Relaxed structures: amorphous Sn54Ga22In15Zn9 oxide

A learned potential made each cell by melting and quenching, and DFT then relaxed it at 0 K.

A cell of the glass, with its volume free (Ga8In6O64Sn20Zn3), relaxed in r2SCAN+rVV10:
101
Lattice="10.7321 0 0 0 10.7321 0 0 0 10.7321" pbc="T T T"
O 4.842 0.959 0.036
O 7.723 5.076 0.178
Sn 2.155 7.963 0.157
Sn 7.341 7.033 0.321
Ga 8.919 9.793 0.321
Zn 10.509 1.94 0.358
Sn 4.057 5.377 0.38
O 7.053 9.996 0.542
O 2.544 3.986 0.752
O 2.067 0.709 0.973
O 8.97 8.043 0.989
O 9.87 0.331 1.216
Sn 6.635 3.687 1.22
O 3.479 6.954 1.438
O 0.741 5.751 1.491
O 1.007 8.502 1.638
O 5.418 5.228 1.903
O 6.236 7.714 1.86
In 3.64 1.525 1.977
O 0.091 3.026 2.079
Zn 10.244 7.091 2.277
O 5.253 2.64 2.398
In 0.656 10.374 2.372
In 6.309 9.686 2.452
Sn 1.638 4.269 2.559
O 4.342 10.357 2.673
Ga 4.897 6.79 2.864
O 7.593 3.298 2.97
O 7.314 0.699 3.061
O 9.042 5.65 3.086
O 2.65 2.74 3.525
Sn 9.471 3.684 3.475
O 2.996 5.378 3.592
O 9.876 9.542 3.735
O 3.732 7.959 3.893
O 1.842 0.293 3.982
Sn 6.202 2.08 4.054
O 0.424 7.207 4.128
O 9.937 1.679 4.244
O 0.538 4.096 4.448
O 6.058 6.555 4.446
Sn 8.542 0.128 4.546
O 7.102 9.244 4.511
Sn 3.527 9.941 4.46
Zn 7.923 6.002 4.619
Sn 2.254 6.871 4.82
O 4.594 1.05 4.953
Sn 1.157 2.006 4.962
In 3.865 4.019 5.07
O 5.863 3.57 5.402
Sn 10.246 8.474 5.433
O 8.681 4.209 5.464
Ga 6.052 8.047 5.523
O 1.938 8.86 5.59
O 7.283 1.406 5.708
O 3.567 5.892 6.017
O 4.752 9.33 5.959
O 8.877 7.142 6.129
O 2.651 2.77 6.241
O 9.293 10.184 6.252
Ga 10.39 4.586 6.359
O 1.005 5.982 6.499
O 0.082 2.769 6.626
Ga 7.46 3.191 6.635
In 5.412 0.432 6.807
O 1.176 0.508 6.89
O 5.826 7.353 7.278
O 0.046 8.47 7.435
Sn 1.841 9.413 7.577
Sn 2.616 5.783 7.791
In 9.743 0.719 7.864
O 3.053 7.766 7.941
Sn 1.556 2.357 7.961
O 8.53 2.4 7.97
O 9.621 5.044 8.037
O 7.058 4.405 8.08
O 3.618 10.349 8.068
O 5.884 1.886 8.213
O 4.355 4.733 8.164
Sn 9.569 7.018 8.195
Ga 5.984 5.812 8.274
O 6.19 9.969 8.447
O 1.549 4.273 8.618
Sn 4.832 8.526 8.67
Ga 4.676 3.043 8.939
O 3.127 2.057 9.119
O 7.874 7.345 9.133
O 0.436 1.4 9.294
Ga 8.478 3.789 9.288
O 8.632 10.624 9.404
O 1.525 9.546 9.618
O 0.194 6.867 9.722
Sn 6.714 0.685 9.849
O 2.6 6.182 9.892
O 5.447 6.727 9.876
Sn 3.104 0.191 10.029
O 10.01 3.691 10.35
Sn 0.724 5.018 10.346
O 3.923 9.023 10.44
O 5.172 3.84 10.498
O 7.52 2.426 10.602

A cell of the glass, with its volume free (Ga9In5O64Sn20Zn3), relaxed in r2SCAN+rVV10:
101
Lattice="10.8765 0 0 0 10.8765 0 0 0 10.8765" pbc="T T T"
O 0.792 8.815 0.025
Sn 5.025 9.883 0.413
In 10.379 2.397 0.58
O 1.212 3.813 0.625
Sn 7.64 7.777 0.745
In 2.301 7.675 0.905
O 6.937 4.455 1.041
O 0.482 0.495 1.187
O 8.43 1.045 1.185
O 6.008 1.867 1.166
O 3.501 0.001 1.41
O 0.341 6.659 1.544
O 5.829 7.423 1.519
Sn 5.165 5.526 1.589
Sn 4.082 2.03 1.72
O 8.979 8.904 1.79
O 9.797 3.885 1.907
Ga 0.512 4.852 1.931
O 8.545 6.364 1.939
O 3.366 6.417 2.17
O 5.991 10.11 2.235
Zn 9.628 10.622 2.297
O 4.17 3.933 2.394
Ga 9.887 7.504 2.531
Sn 1.882 0.113 2.738
Sn 6.941 1.052 2.761
O 2.365 2.097 2.808
Sn 8.14 4.544 2.809
O 2.06 8.672 2.891
O 6.339 5.355 3.352
O 5.121 1.489 3.667
O 7.698 2.771 3.684
Ga 2.849 3.807 3.74
O 1.233 4.772 3.662
Zn 4.805 9.751 3.681
O 0.202 10.491 3.652
Ga 2.988 7.096 3.836
O 8.332 0.215 3.941
O 10.04 7.948 4.284
O 3.138 10.618 4.318
Ga 0.809 8.877 4.447
O 10.542 2.742 4.52
O 9.083 5.238 4.522
O 4.576 7.881 4.58
O 3.648 5.409 4.719
Sn 5.536 5.888 5.011
Sn 8.941 1.756 5.078
O 1.657 7.243 5.081
O 3.1 2.848 5.322
Sn 0.035 4.448 5.394
Sn 4.138 1.081 5.519
O 5.523 10.385 5.615
In 8.776 7.053 5.702
O 6.666 7.218 5.898
O 0.903 9.512 6.137
O 9.992 0.74 6.44
O 5.553 4.482 6.403
Sn 5.189 8.653 6.447
O 1.742 4.899 6.535
O 10.307 6.001 6.7
O 7.942 2.225 6.767
Zn 10.026 9.753 6.782
Sn 3.59 4.031 6.897
Sn 2.025 6.841 7.004
O 8.542 8.681 6.976
O 3 0.59 7.136
O 4.924 2.214 7.165
O 3.284 8.532 7.168
O 10.416 3.371 7.34
Ga 6.586 3.241 7.426
O 3.854 6.077 7.753
Sn 1.897 9.933 7.784
O 7.795 4.781 7.96
Ga 9.65 4.867 8.023
Sn 9.727 1.612 8.207
O 0.897 7.817 8.259
O 5.808 8.388 8.306
O 2.824 3.477 8.617
O 0.001 10.288 8.565
In 7.823 9.187 8.814
O 8.208 0.411 8.988
In 3.712 1.518 9.011
O 6.288 3.104 9.33
Sn 4.843 6.899 9.383
O 2.508 10.657 9.588
O 0.202 1.619 9.687
O 9.753 5.403 9.783
O 5.368 0.432 9.883
O 8.735 2.865 10.028
Sn 7.606 4.623 10
O 6.746 6.475 10.012
Sn 0.01 7.147 9.993
O 9.04 7.97 10.055
O 1.824 6.159 10.205
Ga 2.622 4.289 10.336
Ga 0.753 10.667 10.304
Sn 7.139 1.469 10.365
O 3.96 8.333 10.538
O 4.309 5.334 10.592
O 6.87 9.368 10.671
O 3.493 2.595 10.815

A cell of the glass, with its volume free (Ga8In6O65Sn20Zn4), relaxed in r2SCAN+rVV10:
103
Lattice="10.9277 0 0 0 10.9277 0 0 0 10.9277" pbc="T T T"
In 8.014 4.657 0.33
O 6.156 7.408 0.285
O 1.034 6.24 0.526
O 9.223 0.967 0.572
O 3.412 4.424 0.761
O 9.995 9.013 0.807
Sn 4.648 5.967 0.875
O 2.955 0.172 0.995
Sn 10.158 7.044 1.032
O 10.015 3.768 1.058
Sn 1.509 4.333 1.135
O 7.48 10.118 1.163
O 4.84 9.546 1.29
Ga 1.305 0.847 1.351
Ga 3.086 9.025 1.468
Sn 4.877 0.576 1.634
Ga 6.417 8.669 1.569
O 8.406 6.359 1.681
O 3.421 7.193 1.886
O 1.232 2.533 2.032
Sn 9.307 10.45 2.093
O 4.58 2.39 2.167
O 7.603 3.748 2.361
Ga 9.242 2.837 2.492
O 5.501 5.292 2.619
O 0.327 10.898 2.637
Ga 5.804 3.469 2.808
O 10.841 7.374 3.001
O 1.669 4.86 3.123
O 8.762 1.184 3.158
O 2.42 9.162 3.209
O 6.462 8.011 3.267
In 7.304 6.066 3.389
In 1.973 6.987 3.41
O 5.551 10.903 3.541
O 8.677 9.369 3.657
O 10.322 3.446 3.857
O 2.697 1.422 4.042
Sn 1.445 3.018 4.097
Sn 1.592 10.663 4.297
Ga 6.666 9.443 4.453
O 9.083 6.038 4.633
O 5.795 2.916 4.661
Sn 9.706 7.992 4.717
Ga 5.505 1.102 5.024
Zn 8.918 1.047 5.053
O 0.256 9.309 5.09
O 3.432 4.513 5.233
O 0.428 1.263 5.29
O 6.562 5.747 5.347
Sn 9.708 4.351 5.543
O 1.938 7.022 5.529
O 7.076 0.068 5.551
O 5.202 8.615 5.665
O 8.481 2.812 5.857
O 0.802 4.055 5.858
O 7.88 8.486 5.873
Sn 5.254 4.374 5.969
O 2.479 10.016 6.065
O 4.705 0.737 6.612
Sn 2.157 5.347 6.581
O 9.442 10.884 6.62
Sn 6.444 7.273 6.741
O 10.347 7.506 6.681
Sn 1.171 8.566 6.773
Sn 4.223 9.717 7.085
Sn 0.229 0.882 7.242
O 5.005 5.977 7.408
Sn 7.746 10.198 7.359
O 9.317 4.767 7.469
O 6.014 3.559 7.656
In 8.079 2.937 7.919
O 3.118 4.231 7.897
O 2.734 8.22 8.007
O 6.152 9.002 8.003
O 1.949 1.408 8.151
O 1.067 5.939 8.204
O 0.601 10.042 8.175
O 10.036 2.08 8.312
O 7.803 6.96 8.262
O 7.102 0.959 8.387
Sn 9.828 6.471 8.401
Zn 5.086 1.331 8.61
O 4.155 10.524 8.912
Ga 2.427 2.919 9.028
Sn 4.807 4.626 9.049
O 10.926 7.849 9.45
O 8.379 9.798 9.357
O 4.174 2.732 9.573
Zn 7 8.073 9.645
In 2.276 10.607 9.606
Sn 1.956 7.126 9.678
O 3.797 6.298 9.891
Zn 10.349 9.674 9.896
O 8.137 2.885 10.03
O 1.171 3.485 10.22
In 10.299 2.423 10.334
O 9.381 5.946 10.296
Sn 7.607 0.577 10.404
O 0.611 0.53 10.574
O 6.009 4.867 10.621
O 2.195 8.809 10.769
O 5.797 1.041 10.855

A cell of the glass, with its volume free (Ga8In6O64Sn20Zn3), relaxed in r2SCAN+rVV10:
101
Lattice="10.7382 0 0 0 10.7382 0 0 0 10.7382" pbc="T T T"
Sn 4.664 2.933 0.021
Sn 7.389 0.744 0.102
O 7.594 5.45 0.217
Sn 9.781 9.406 0.185
O 1.347 0.894 0.264
Ga 9.338 6.25 0.49
Sn 9.739 2.642 0.724
Sn 2.193 9.874 0.684
Sn 1.407 4.697 0.791
O 2.888 3.233 0.963
O 0.692 6.689 0.972
O 9.253 0.527 1.07
Sn 4.559 7.371 1.072
O 8.678 7.961 1.081
O 3.656 0.492 1.239
O 10.032 4.64 1.263
O 5.376 3.8 1.64
O 0.398 9.411 1.646
O 7.999 2.944 1.658
O 5.813 8.853 1.68
O 6.507 0.72 1.836
O 3.224 6.09 1.807
Ga 2.417 1.699 2.093
O 0.521 2.395 2.06
Sn 7.127 4.707 2.148
O 5.955 6.392 2.2
O 2.884 8.757 2.412
Zn 4.982 10.474 2.425
Sn 7.263 7.901 2.819
O 1.548 4.664 2.862
In 1.396 7.197 2.877
In 3.78 4.437 3.013
O 8.326 6.124 3.08
Zn 7.303 1.82 3.183
In 10.337 10.613 3.284
O 1.664 0.492 3.361
O 3.505 2.448 3.523
Sn 0.225 3.374 3.747
O 8.632 9.09 3.747
O 9.428 1.809 3.815
O 6.924 3.621 4.011
O 0.584 8.872 4.235
Sn 2.506 9.637 4.297
O 4.397 10.464 4.295
O 4.919 5.32 4.538
Zn 9.405 5.908 4.649
O 0.619 6.289 4.596
O 6.092 8.166 4.628
O 7.086 0.699 4.81
O 2.986 7.775 5.033
O 9.742 4.092 5.135
O 1.344 2.862 5.282
In 3.203 1.73 5.507
O 9.954 0.02 5.614
Sn 8.702 1.575 5.712
Sn 9.326 8.888 5.673
Sn 5.876 10.011 5.686
Sn 5.992 3.977 5.751
Sn 4.767 6.907 5.774
O 8.803 7.01 6.114
O 2.288 10.594 6.085
Sn 1.509 6.894 6.279
O 4.308 3.23 6.445
Ga 0.35 3.742 6.657
O 3.176 5.835 6.683
O 4.943 0.655 6.815
O 7.243 2.675 6.78
O 7.654 9.67 6.783
O 5.951 5.619 6.991
O 0.166 8.426 6.952
O 5.027 8.459 7.047
O 9.763 2.511 7.209
O 0.256 5.567 7.27
O 1.743 3.206 7.77
Sn 1.44 9.83 7.776
Ga 9.294 6.385 7.861
O 2.407 7.953 7.983
In 3.447 4.35 8.094
O 0.408 0.646 8.282
Ga 8.359 3.074 8.255
O 8.239 4.869 8.344
Ga 7.165 9.076 8.48
Ga 4.67 0.637 8.626
O 7.693 7.358 8.601
Ga 4.17 8.549 8.822
O 3.123 10.29 8.9
Sn 6.566 5.784 9.148
O 3.542 2.174 9.22
O 5.634 9.775 9.223
Sn 1.509 1.907 9.28
O 5.201 4.295 9.358
O 10.048 6.746 9.545
In 1.381 7.11 9.67
O 8.258 10.013 9.721
O 2.374 5.3 9.825
O 5.133 7.07 9.811
O 0.712 9.158 9.806
O 5.856 1.569 9.876
O 8.497 2.197 9.854
O 0.403 3.32 10.176
O 3.173 8.31 10.594
